Relaxed structures from a DFT study of Ge on Ga's site at the threading mixed (a+c) dislocation in GaN (P63mc)

They can include metastable forms and reference structures, such as a clean host or a free molecule. Learned potentials proposed many of the starting structures, and made any amorphous part.

The defect in the dipole's cell (Ga335GeN336, net moment 1 μB), relaxed in r2SCAN:
672
Lattice="19.2073 -19.3712 2.4399 18.9034 19.3712 -3.2153 0 0 10.3674" pbc="T T T"
N 13.73 12.06 -2.03
N 21.719 9.215 -1.764
N 16.974 11.988 -1.806
N 23.349 11.996 -1.78
N 20.187 11.982 -1.726
N 15.502 14.835 -1.705
N 18.754 14.764 -1.606
N 21.941 14.763 -1.609
Ga 28.041 7.455 -1.522
Ga 13.689 10.152 -1.482
Ga 26.454 10.167 -1.374
N 20.638 17.537 -1.4
N 17.455 17.566 -1.394
Ga 15.302 7.283 -1.35
Ga 26.614 4.724 -1.151
Ga 24.913 7.429 -1.209
Ga 16.908 10.111 -1.229
Ga 23.307 10.16 -1.171
Ga 15.363 12.937 -1.221
Ga 24.948 12.919 -1.176
Ga 18.552 7.346 -1.123
Ga 21.759 7.389 -1.082
Ga 20.126 10.13 -1.124
Ga 18.595 12.894 -1.078
Ga 21.79 12.907 -1.064
Ga 23.502 4.653 -0.955
Ga 20.33 4.612 -0.918
Ga 17.181 15.693 -0.933
Ga 20.382 15.672 -0.901
Ga 28.593 2.094 -0.83
Ga 22.286 1.87 -0.66
Ga 25.441 1.925 -0.738
Ga 19.089 18.449 -0.678
Ga 35.34 0.961 -0.609
Ga 32.196 1.236 -0.629
Ga 19.129 1.824 -0.638
N 32.578 4.791 -0.395
N 7.083 4.651 -0.268
Ga 12.846 0.54 -0.126
Ga 34.166 3.772 -0.122
N 10.358 4.582 -0.095
Ga 29.381 -3.492 0.031
Ga 9.882 0.846 0.039
N 8.867 7.412 -0.046
Ga 3.574 0.923 0.069
Ga 6.736 0.918 0.052
N 10.537 10.236 0.139
N 29.542 4.822 0.237
N 31.314 -4.388 0.255
Ga 16.781 -3.799 0.302
Ga 5.447 3.703 0.274
Ga 8.656 3.671 0.344
N 12.124 7.327 0.253
N 13.73 4.403 0.429
N 27.977 7.482 0.418
Ga 7.214 6.481 0.463
N 13.74 10.165 0.484
Ga 11.928 3.578 0.573
N 15.335 7.273 0.621
N 26.408 10.19 0.57
N 12.201 -4.771 0.721
Ga 31.184 4.124 0.669
Ga 10.429 6.421 0.662
N 24.889 7.426 0.736
N 16.931 10.114 0.735
N 15.405 12.96 0.743
Ga 15.395 -6.588 0.822
N 26.583 4.704 0.79
N 18.569 7.327 0.838
N 20.124 10.133 0.832
N 23.283 10.171 0.778
N 24.903 12.951 0.773
N 10.645 -7.435 0.878
Ga 31.281 -6.279 0.866
N 17.123 4.5 0.931
Ga 29.604 6.623 0.866
N 21.759 7.377 0.871
Ga 12.088 9.21 0.913
N 18.594 12.914 0.88
N 21.764 12.93 0.888
N 20.354 4.582 1.041
N 23.51 4.631 0.995
Ga 13.676 6.288 1.048
N 17.182 15.727 1.02
N 33.459 -1.674 1.058
N 28.651 2.036 1.122
Ga 28.02 9.283 1.053
N 20.353 15.707 1.053
N 7.556 -7.384 1.237
Ga 13.843 -4.06 1.178
N 25.471 1.897 1.219
Ga 15.293 9.159 1.235
Ga 13.73 12.034 1.17
Ga 12.277 -6.582 1.328
N 9.229 -4.664 1.269
N 32.222 1.304 1.317
N 15.999 1.642 1.346
N 19.154 1.781 1.32
N 22.315 1.84 1.296
Ga 26.499 6.545 1.299
Ga 24.883 9.255 1.34
N 19.054 18.493 1.275
Ga 33.119 -3.555 1.373
N 30.239 -0.535 1.4
N 35.354 1.012 1.35
Ga 28.186 3.862 1.373
Ga 16.958 6.392 1.42
Ga 18.523 9.192 1.433
Ga 16.963 11.97 1.413
Ga 10.695 -9.238 1.491
N 6.17 -4.604 1.507
N 27.327 -0.793 1.525
Ga 23.369 6.486 1.512
Ga 21.725 9.225 1.466
Ga 20.178 11.973 1.501
Ga 23.352 11.994 1.454
Ga 15.523 14.792 1.509
N 11.199 -1.983 1.563
N 21.056 -0.96 1.629
N 24.209 -0.908 1.571
Ga 15.584 3.515 1.581
Ga 20.192 6.448 1.553
Ga 18.744 14.742 1.614
Ga 21.927 14.748 1.62
N 8.061 -1.846 1.691
N 14.753 -1.364 1.696
N 17.886 -1.055 1.706
Ga 18.8 3.651 1.737
Ga 25.123 3.752 1.653
Ga 9.169 -6.501 1.779
Ga 10.832 -3.82 1.849
N 4.903 -1.828 1.777
Ga 35.133 -0.87 1.788
N 12.826 0.572 1.804
Ga 21.987 3.702 1.751
N 34.133 3.845 1.812
Ga 17.445 17.532 1.831
Ga 20.616 17.515 1.827
N 22.977 -3.704 1.893
N 26.121 -3.658 1.871
N 29.119 -3.324 1.874
Ga 32.067 -0.597 1.898
Ga 27.13 1.099 1.931
N 19.845 -3.748 1.993
N 3.598 0.945 2.024
N 6.759 0.944 2.006
N 9.895 0.887 1.991
Ga 23.948 0.963 2.002
Ga 30.39 1.61 2.028
N 23.071 -14.721 2.132
N 24.806 -6.459 2.132
Ga 7.774 -3.704 2.141
Ga 17.656 0.832 2.091
Ga 20.789 0.913 2.052
Ga 33.844 1.989 2.128
N 19.899 -14.724 2.197
N 23.267 -9.227 2.247
N 21.612 -6.49 2.163
N 16.756 -3.882 2.239
Ge 28.935 -1.576 2.206
Ga 14.647 0.579 2.245
N 5.472 3.725 2.232
N 21.629 -11.982 2.268
N 24.831 -11.961 2.255
N 20.089 -9.251 2.346
N 26.493 -9.183 2.314
N 28.065 -6.368 2.275
Ga 4.644 -3.688 2.273
Ga 22.685 -1.835 2.335
Ga 25.822 -1.787 2.29
N 8.686 3.704 2.307
N 16.78 -14.665 2.384
N 18.472 -11.974 2.427
N 18.466 -6.541 2.355
Ga 19.534 -1.883 2.414
Ga 12.874 -1.397 2.403
Ga 9.706 -0.999 2.39
N 7.237 6.497 2.423
Ga 19.614 -18.453 2.547
Ga 16.379 -2.036 2.521
Ga 3.354 -0.921 2.511
Ga 6.525 -0.926 2.464
N 11.959 3.6 2.53
N 31.046 3.743 2.477
N 16.936 -9.259 2.608
Ga 24.6 -4.582 2.603
Ga 27.803 -4.459 2.646
N 10.464 6.434 2.628
Ga 21.478 -15.682 2.734
N 15.338 -11.936 2.741
Ga 21.457 -4.624 2.655
Ga 11.561 1.703 2.721
Ga 2.047 1.847 2.75
Ga 8.385 1.823 2.736
Ga 5.215 1.856 2.725
Ga 18.337 -15.682 2.845
Ga 23.231 -7.371 2.817
N 15.337 -6.561 2.76
N 31.397 -6.258 2.847
Ga 18.371 -4.686 2.839
N 29.546 6.541 2.804
Ga 20.062 -12.921 2.941
Ga 23.226 -12.902 2.855
Ga 21.696 -10.154 2.928
Ga 24.879 -10.113 2.905
Ga 20.082 -7.413 2.932
Ga 26.451 -7.303 2.869
Ga 32.665 4.661 2.855
N 12.125 9.191 2.886
N 13.788 -9.239 3.001
N 13.723 -3.777 2.996
Ga 7.101 4.623 2.953
N 13.736 6.292 3.026
N 27.974 9.246 2.993
Ga 18.55 -10.167 3.108
Ga 28.092 -10.091 3.05
Ga 10.359 4.536 3.116
N 13.799 11.973 3.141
Ga 16.938 -12.892 3.172
N 12.207 -11.891 3.187
Ga 16.964 -7.443 3.222
Ga 29.711 -7.228 3.186
N 26.447 6.496 3.242
Ga 8.854 7.392 3.168
N 15.341 9.135 3.205
N 12.215 -6.525 3.267
Ga 15.31 -4.723 3.318
N 33.189 -3.529 3.324
N 28.089 3.755 3.314
N 24.858 9.236 3.286
Ga 10.499 10.21 3.342
Ga 15.414 -10.144 3.437
N 10.639 -9.203 3.432
N 16.989 6.366 3.386
N 18.545 9.183 3.393
N 21.722 9.213 3.419
N 17 11.97 3.378
N 23.354 11.995 3.404
N 15.535 3.518 3.524
Ga 29.69 4.75 3.491
N 20.185 6.423 3.509
N 23.338 6.454 3.461
Ga 12.08 7.295 3.461
N 20.198 11.977 3.457
N 15.631 14.814 3.473
Ga 13.836 -12.796 3.583
N 25.058 3.699 3.599
N 18.796 14.758 3.574
N 21.955 14.761 3.573
Ga 13.84 -7.445 3.662
N 9.109 -6.46 3.722
N 35.114 -0.823 3.741
N 18.764 3.617 3.696
N 21.939 3.659 3.705
Ga 13.761 4.414 3.662
Ga 28.042 7.453 3.663
Ga 13.717 10.108 3.695
Ga 31.542 -4.464 3.835
N 10.736 -3.736 3.784
N 32.08 -0.585 3.827
Ga 15.31 7.267 3.834
Ga 26.456 10.166 3.81
N 20.648 17.537 3.784
N 17.476 17.566 3.791
Ga 12.268 -10.103 3.859
N 27.052 1.028 3.884
N 30.3 1.39 3.948
Ga 15.393 12.925 3.947
Ga 12.35 -4.725 3.967
N 17.607 0.789 4.041
N 20.734 0.863 4.005
N 23.884 0.91 3.957
Ga 26.612 4.726 4.035
Ga 24.913 7.429 3.975
Ga 16.918 10.099 3.954
Ga 23.309 10.16 4.012
Ga 24.951 12.918 4.008
Ga 10.712 -7.414 4.123
N 7.708 -3.655 4.087
N 28.885 -1.598 4.088
N 33.844 2.079 4.079
Ga 17.083 4.546 4.145
Ga 18.556 7.341 4.06
Ga 21.76 7.388 4.102
Ga 20.131 10.127 4.059
Ga 18.609 12.891 4.102
Ga 21.796 12.907 4.118
N 4.595 -3.647 4.223
N 25.782 -1.827 4.242
N 14.609 0.549 4.178
Ga 23.499 4.656 4.229
Ga 17.232 15.685 4.246
N 22.629 -1.887 4.289
Ga 33.471 -1.743 4.279
N 12.819 -1.324 4.339
N 9.647 -0.946 4.35
Ga 20.329 4.611 4.266
Ga 20.402 15.671 4.282
N 19.48 -1.94 4.368
N 6.469 -0.878 4.419
Ga 28.579 2.102 4.36
N 19.633 -18.424 4.503
Ga 7.583 -7.382 4.478
Ga 9.26 -4.689 4.513
N 16.375 -2.116 4.471
N 3.307 -0.878 4.465
Ga 19.127 1.823 4.546
Ga 22.28 1.871 4.524
Ga 25.426 1.94 4.45
Ga 19.099 18.45 4.505
N 21.405 -4.669 4.606
N 24.577 -4.619 4.56
N 27.787 -4.543 4.597
Ga 30.297 -0.486 4.634
Ga 35.343 0.965 4.577
Ga 32.215 1.246 4.583
Ga 15.977 1.715 4.569
N 21.494 -15.66 4.688
Ga 6.165 -4.619 4.743
N 11.498 1.788 4.679
N 2.001 1.889 4.703
N 5.172 1.896 4.68
N 8.346 1.872 4.693
N 18.339 -15.651 4.794
N 23.234 -12.888 4.81
N 23.209 -7.389 4.772
N 26.453 -7.333 4.834
N 18.291 -4.747 4.783
Ga 11.147 -2.07 4.797
Ga 24.175 -0.878 4.805
Ga 27.27 -0.741 4.755
N 32.556 4.767 4.79
N 20.053 -12.906 4.89
N 21.68 -10.153 4.879
N 24.884 -10.115 4.863
N 20.034 -7.436 4.879
Ga 8.031 -1.879 4.918
Ga 14.725 -1.283 4.934
Ga 17.865 -0.995 4.929
Ga 21.03 -0.924 4.857
N 7.083 4.648 4.915
N 28.119 -10.099 5.017
Ga 4.877 -1.85 5.005
N 16.904 -12.874 5.114
N 18.512 -10.17 5.053
Ga 22.966 -3.675 5.126
Ga 26.138 -3.619 5.12
Ga 29.352 -3.485 5.083
Ga 12.845 0.54 5.058
Ga 34.164 3.775 5.064
N 10.358 4.579 5.088
N 8.866 7.404 5.136
N 16.893 -7.479 5.165
N 29.762 -7.26 5.166
Ga 19.835 -3.711 5.227
Ga 9.882 0.845 5.223
Ga 6.735 0.917 5.236
Ga 18.093 -17.514 5.26
N 15.19 -4.817 5.255
Ga 3.574 0.923 5.252
N 10.535 10.213 5.317
Ga 19.95 -14.759 5.431
Ga 23.106 -14.747 5.36
N 15.353 -10.171 5.379
Ga 21.613 -6.463 5.394
Ga 24.794 -6.425 5.354
N 29.549 4.802 5.428
N 12.124 7.318 5.436
N 13.756 -12.863 5.523
Ga 21.659 -11.991 5.5
Ga 24.84 -11.969 5.48
Ga 23.273 -9.213 5.476
Ga 26.477 -9.177 5.535
Ga 28.033 -6.353 5.497
Ga 16.779 -3.8 5.487
Ga 5.447 3.701 5.458
Ga 8.655 3.669 5.528
Ga 16.85 -14.72 5.624
Ga 20.115 -9.243 5.583
N 13.763 -7.483 5.601
Ga 18.487 -6.514 5.595
N 13.732 4.398 5.613
Ga 7.212 6.478 5.647
N 27.979 7.475 5.602
Ga 18.521 -11.994 5.665
N 31.839 -4.599 5.693
N 13.751 10.131 5.671
N 12.204 -10.14 5.798
Ga 16.981 -9.274 5.85
Ga 11.928 3.576 5.757
Ga 10.428 6.416 5.846
N 15.34 7.262 5.807
N 26.41 10.187 5.754
N 12.201 -4.771 5.904
Ga 31.178 4.072 5.884
N 24.891 7.423 5.92
N 16.933 10.106 5.92
N 15.406 12.944 5.924
Ga 15.396 -11.984 5.985
Ga 15.395 -6.59 6.006
N 26.587 4.698 5.976
Ga 29.605 6.609 6.049
N 18.571 7.324 6.023
N 20.126 10.132 6.016
N 23.285 10.169 5.962
N 24.904 12.95 5.956
N 10.646 -7.436 6.062
Ga 31.392 -6.387 6.083
N 17.124 4.497 6.116
N 21.76 7.376 6.055
Ga 12.086 9.197 6.097
N 18.597 12.911 6.063
N 21.766 12.93 6.072
Ga 13.844 -9.272 6.245
N 33.499 -1.697 6.24
N 20.355 4.58 6.225
N 23.511 4.63 6.179
Ga 13.677 6.283 6.232
Ga 28.021 9.278 6.236
N 17.201 15.722 6.211
N 20.359 15.707 6.238
N 28.635 2.017 6.306
Ga 12.274 -11.935 6.43
N 7.559 -7.385 6.42
Ga 13.842 -4.06 6.363
N 25.468 1.894 6.408
Ga 15.301 9.144 6.424
Ga 13.757 11.973 6.371
Ga 12.278 -6.583 6.511
N 9.231 -4.664 6.452
Ga 33.252 -3.603 6.548
N 30.281 -0.523 6.547
N 35.361 1.015 6.536
N 32.242 1.31 6.516
N 15.999 1.641 6.53
N 19.154 1.78 6.505
N 22.312 1.839 6.48
Ga 26.501 6.54 6.482
Ga 24.885 9.253 6.524
N 19.056 18.493 6.459
Ga 28.186 3.844 6.565
Ga 16.96 6.387 6.606
Ga 18.527 9.189 6.617
Ga 16.969 11.962 6.594
Ga 23.354 11.993 6.638
Ga 10.696 -9.239 6.675
N 6.175 -4.605 6.69
N 11.2 -1.982 6.747
N 27.313 -0.804 6.692
Ga 20.193 6.447 6.737
Ga 23.37 6.484 6.696
Ga 21.727 9.224 6.65
Ga 20.18 11.971 6.685
Ga 15.567 14.774 6.698
N 21.054 -0.962 6.814
N 24.203 -0.913 6.758
Ga 15.583 3.514 6.764
Ga 25.123 3.747 6.84
Ga 18.757 14.738 6.802
Ga 21.931 14.747 6.805
N 8.063 -1.845 6.875
N 14.753 -1.365 6.88
N 17.885 -1.056 6.89
Ga 18.8 3.65 6.922
Ga 21.987 3.701 6.935
Ga 9.17 -6.502 6.963
Ga 10.834 -3.82 7.032
N 29.293 -3.475 6.993
N 4.907 -1.828 6.961
Ga 35.148 -0.871 6.967
N 12.826 0.573 6.988
N 34.139 3.854 6.997
Ga 17.45 17.533 7.015
Ga 20.619 17.515 7.011
N 22.985 -3.708 7.08
N 26.151 -3.661 7.072
Ga 32.094 -0.63 7.06
Ga 27.126 1.06 7.119
N 18.048 -17.463 7.214
N 19.847 -3.75 7.177
N 3.6 0.946 7.207
N 6.761 0.945 7.19
N 9.896 0.887 7.175
Ga 20.788 0.912 7.237
Ga 23.946 0.958 7.185
Ga 30.347 1.448 7.169
N 23.07 -14.722 7.315
N 21.612 -6.491 7.346
N 24.806 -6.461 7.312
Ga 7.777 -3.704 7.325
Ga 17.655 0.831 7.275
Ga 33.849 1.998 7.318
N 19.898 -14.724 7.381
N 24.829 -11.964 7.438
N 23.266 -9.227 7.431
N 16.756 -3.883 7.423
Ga 28.985 -1.663 7.374
Ga 14.647 0.579 7.429
N 5.473 3.725 7.416
N 21.628 -11.982 7.451
N 20.088 -9.252 7.53
N 26.49 -9.192 7.498
N 18.465 -6.543 7.539
N 28.065 -6.402 7.462
Ga 4.652 -3.688 7.456
Ga 22.686 -1.838 7.52
Ga 25.843 -1.782 7.471
N 8.687 3.705 7.491
N 16.778 -14.665 7.567
N 18.47 -11.975 7.61
Ga 19.533 -1.884 7.598
Ga 12.874 -1.397 7.587
Ga 9.707 -0.998 7.574
Ga 6.528 -0.925 7.648
N 7.236 6.496 7.607
Ga 19.614 -18.453 7.731
Ga 16.378 -2.037 7.705
Ga 3.36 -0.92 7.694
N 11.959 3.602 7.714
N 31.063 3.765 7.699
N 16.933 -9.263 7.792
Ga 21.462 -4.625 7.839
Ga 24.619 -4.582 7.786
Ga 27.886 -4.468 7.801
N 10.464 6.437 7.812
Ga 21.477 -15.682 7.918
N 15.33 -11.944 7.926
N 15.336 -6.563 7.944
Ga 11.561 1.704 7.906
Ga 2.05 1.848 7.934
Ga 8.386 1.824 7.92
Ga 5.217 1.856 7.909
Ga 18.336 -15.681 8.028
Ga 23.224 -12.903 8.039
Ga 23.231 -7.37 7.999
N 31.408 -6.389 8.048
Ga 18.372 -4.688 8.022
Ga 32.673 4.683 8.037
N 29.543 6.548 7.986
Ga 20.061 -12.921 8.124
Ga 21.695 -10.154 8.112
Ga 24.876 -10.117 8.088
Ga 20.081 -7.414 8.115
Ga 26.445 -7.31 8.05
Ga 7.102 4.623 8.137
N 12.118 9.203 8.07
Ga 28.087 -10.103 8.232
N 13.786 -9.242 8.185
N 13.723 -3.778 8.18
N 13.734 6.299 8.21
N 27.972 9.249 8.176
Ga 18.549 -10.168 8.292
Ga 10.36 4.538 8.301
Ga 16.936 -12.892 8.356
N 12.203 -11.896 8.37
Ga 16.963 -7.445 8.405
Ga 29.68 -7.273 8.374
N 26.447 6.494 8.426
Ga 8.852 7.393 8.353
N 15.319 9.164 8.393
N 12.215 -6.526 8.451
Ga 15.31 -4.724 8.502
N 33.253 -3.551 8.511
N 28.092 3.749 8.504
N 24.856 9.236 8.47
Ga 10.49 10.211 8.533
Ga 15.411 -10.149 8.621
N 10.639 -9.206 8.616
N 16.982 6.376 8.571
N 23.338 6.452 8.646
Ga 12.08 7.303 8.646
N 18.536 9.19 8.578
N 15.534 3.521 8.707
Ga 29.691 4.754 8.665
N 20.183 6.425 8.693
Ga 13.826 -12.811 8.764
Ga 13.839 -7.447 8.845
Ga 31.707 -4.63 8.789
N 25.063 3.691 8.785
Ga 13.761 4.419 8.846
N 9.109 -6.46 8.906
N 35.116 -0.829 8.923
N 18.763 3.62 8.88
N 21.94 3.659 8.889
Ga 12.267 -10.108 9.043
N 10.736 -3.736 8.967
N 32.08 -0.609 9.003
N 23.891 0.906 9.142
N 27.076 0.995 9.081
N 30.286 1.339 9.111
Ga 12.35 -4.726 9.151
N 17.609 0.79 9.225
N 20.738 0.863 9.19
Ga 10.712 -7.415 9.307
N 7.709 -3.655 9.271
N 28.948 -1.741 9.348
N 33.837 2.075 9.268
Ga 17.081 4.551 9.328
N 4.597 -3.647 9.407
N 25.805 -1.833 9.434
N 14.61 0.55 9.362
N 22.639 -1.888 9.475
Ga 33.478 -1.747 9.466
N 12.82 -1.324 9.523
N 9.648 -0.946 9.534
N 19.484 -1.939 9.553
N 3.308 -0.878 9.649
N 6.469 -0.878 9.603
N 19.637 -18.422 9.687
Ga 7.583 -7.384 9.662
Ga 9.26 -4.689 9.696
N 24.596 -4.622 9.743
N 16.377 -2.115 9.655
N 21.413 -4.667 9.79
N 27.867 -4.556 9.781
Ga 30.293 -0.528 9.811
Ga 15.978 1.716 9.753
N 21.496 -15.66 9.871
Ga 6.167 -4.62 9.927
Ga 27.331 -0.795 9.916
N 11.498 1.789 9.863
N 2.001 1.889 9.887
N 5.172 1.897 9.864
N 8.347 1.873 9.877
N 18.342 -15.649 9.978
N 23.234 -12.888 9.993
N 24.881 -10.116 10.047
N 23.207 -7.388 9.955
N 26.441 -7.336 10.017
N 18.294 -4.745 9.966
Ga 11.148 -2.07 9.981
Ga 21.037 -0.924 10.04
Ga 24.192 -0.881 9.984
N 20.054 -12.905 10.074
N 21.68 -10.153 10.063
N 20.034 -7.435 10.063
Ga 8.031 -1.879 10.102
Ga 14.727 -1.282 10.118
Ga 17.868 -0.994 10.112
N 18.514 -10.168 10.237
N 28.114 -10.101 10.2
Ga 4.878 -1.85 10.19
N 16.908 -12.869 10.298
N 16.894 -7.476 10.348
N 29.722 -7.276 10.347
Ga 22.978 -3.676 10.306
Ga 26.174 -3.634 10.282
Ga 18.096 -17.513 10.444
N 15.192 -4.816 10.439
Ga 19.84 -3.711 10.41
Ga 23.107 -14.747 10.544
Ga 24.789 -6.426 10.54
Ga 19.952 -14.758 10.615
N 15.356 -10.164 10.561
Ga 21.613 -6.462 10.578
N 13.763 -12.845 10.703
Ga 21.659 -11.991 10.684
Ga 24.839 -11.969 10.664
Ga 23.272 -9.213 10.66
Ga 26.474 -9.179 10.718
Ga 28.017 -6.36 10.675
Ga 16.855 -14.715 10.808
Ga 18.524 -11.992 10.849
Ga 20.116 -9.241 10.767
N 13.763 -7.481 10.785
Ga 18.488 -6.512 10.779
N 12.204 -10.136 10.982
Ga 16.983 -9.27 11.033
Ga 15.401 -11.976 11.166
Ga 13.845 -9.27 11.428
Ga 12.274 -11.932 11.612
N 18.046 -17.464 12.398
